Relaxed crystal structures

SrH2 (Fm-3m), relaxed in r2SCAN+rVV10:
{"group": "Fm-3m", "cell": {"a": 5.836}, "sites": [["Sr", "4a", 0, 0, 0], ["H", "8c", 0.25, 0.25, 0.25]]}

SrCa2H6 (P-3m1), relaxed in r2SCAN+rVV10:
{"group": "P-3m1", "cell": {"a": 3.929, "c": 9.592}, "sites": [["Sr", "1a", 0, 0, 0], ["Ca", "2d", "1/3", "2/3", 0.3405], ["H", "2c", 0, 0, 0.2626], ["H", "2d", "1/3", "2/3", 0.0956], ["H", "2d", "1/3", "2/3", 0.5822]]}

Sr2LaH7 (Immm), relaxed in r2SCAN+rVV10:
{"group": "Immm", "cell": {"a": 4.054, "b": 12.177, "c": 5.707}, "sites": [["La", "2a", 0, 0, 0], ["Sr", "4g", 0, 0.3451, 0], ["H", "4j", 0.5, 0, 0.2131], ["H", "8l", 0, 0.1689, 0.2281], ["H", "2c", 0.5, 0.5, 0]]}

Sr2MgH6 (P-3m1), relaxed in rev-vdW-DF2:
{"group": "P-3m1", "cell": {"a": 5.451, "c": 4.178}, "sites": [["Mg", "1a", 0, 0, 0], ["Sr", "2d", "1/3", "2/3", 0.7366], ["H", "6i", 0.1773, 0.8227, 0.237]]}

Sr2CaH6 (P-3m1), relaxed in r2SCAN+rVV10:
{"group": "P-3m1", "cell": {"a": 4.033, "c": 9.839}, "sites": [["Ca", "1a", 0, 0, 0], ["Sr", "2d", "1/3", "2/3", 0.3262], ["H", "2c", 0, 0, 0.237], ["H", "2d", "1/3", "2/3", 0.072], ["H", "2d", "1/3", "2/3", 0.5846]]}

Sr2YH7 (Immm), relaxed in rev-vdW-DF2:
{"group": "Immm", "cell": {"a": 3.827, "b": 11.766, "c": 5.699}, "sites": [["Y", "2a", 0, 0, 0], ["Sr", "4g", 0, 0.3472, 0], ["H", "4j", 0.5, 0, 0.2009], ["H", "8l", 0, 0.1624, 0.2165], ["H", "2c", 0.5, 0.5, 0]]}

Sr2YH7 (Immm), relaxed in r2SCAN+rVV10:
{"group": "Immm", "cell": {"a": 3.826, "b": 11.739, "c": 5.712}, "sites": [["Y", "2a", 0, 0, 0], ["Sr", "4g", 0, 0.3471, 0], ["H", "4j", 0.5, 0, 0.1998], ["H", "8l", 0, 0.1624, 0.216], ["H", "2c", 0.5, 0.5, 0]]}

Sr2YH7 (Imm2), relaxed in r2SCAN+rVV10:
{"group": "Imm2", "cell": {"a": 3.846, "b": 11.749, "c": 5.725}, "sites": [["Sr", "4d", 0, 0.347, 0], ["Y", "2a", 0, 0, 0.0263], ["H", "2a", 0, 0, 0.4244], ["H", "2b", 0, 0.5, 0.301], ["H", "2b", 0, 0.5, 0.7025], ["H", "4d", 0, 0.1566, 0.7817], ["H", "4d", 0, 0.1675, 0.2167]]}

Sr2YH7 (P3m1), relaxed in rev-vdW-DF2:
{"group": "P3m1", "cell": {"a": 3.883, "c": 9.853}, "sites": [["Y", "1a", 0, 0, 0], ["Sr", "1b", "1/3", "2/3", 0.3034], ["Sr", "1c", "2/3", "1/3", 0.6584], ["H", "1a", 0, 0, 0.2225], ["H", "1a", 0, 0, 0.7673], ["H", "1b", "1/3", "2/3", 0.0185], ["H", "1b", "1/3", "2/3", 0.5703], ["H", "1c", "2/3", "1/3", 0.4087], ["H", "1c", "2/3", "1/3", 0.9073], ["H", "1c", "2/3", "1/3", 0.1193]]}

BaSrYH7 (Cm), relaxed in r2SCAN+rVV10:
{"group": "Im", "cell": {"a": 12.024, "b": 3.902, "c": 5.934, "beta": 90.36}, "sites": [["Y", "2a", 0, 0, 0.028], ["Ba", "2a", 0.3449, 0, -0.002], ["Sr", "2a", 0.6494, 0, 0.0006], ["H", "2a", -0.0022, 0, 0.4152], ["H", "2a", 0.5041, 0, 0.3092], ["H", "2a", 0.5078, 0, 0.6965], ["H", "2a", 0.1497, 0, 0.7777], ["H", "2a", 0.8469, 0, 0.7964], ["H", "2a", 0.1627, 0, 0.2229], ["H", "2a", 0.8333, 0, 0.1965]]}
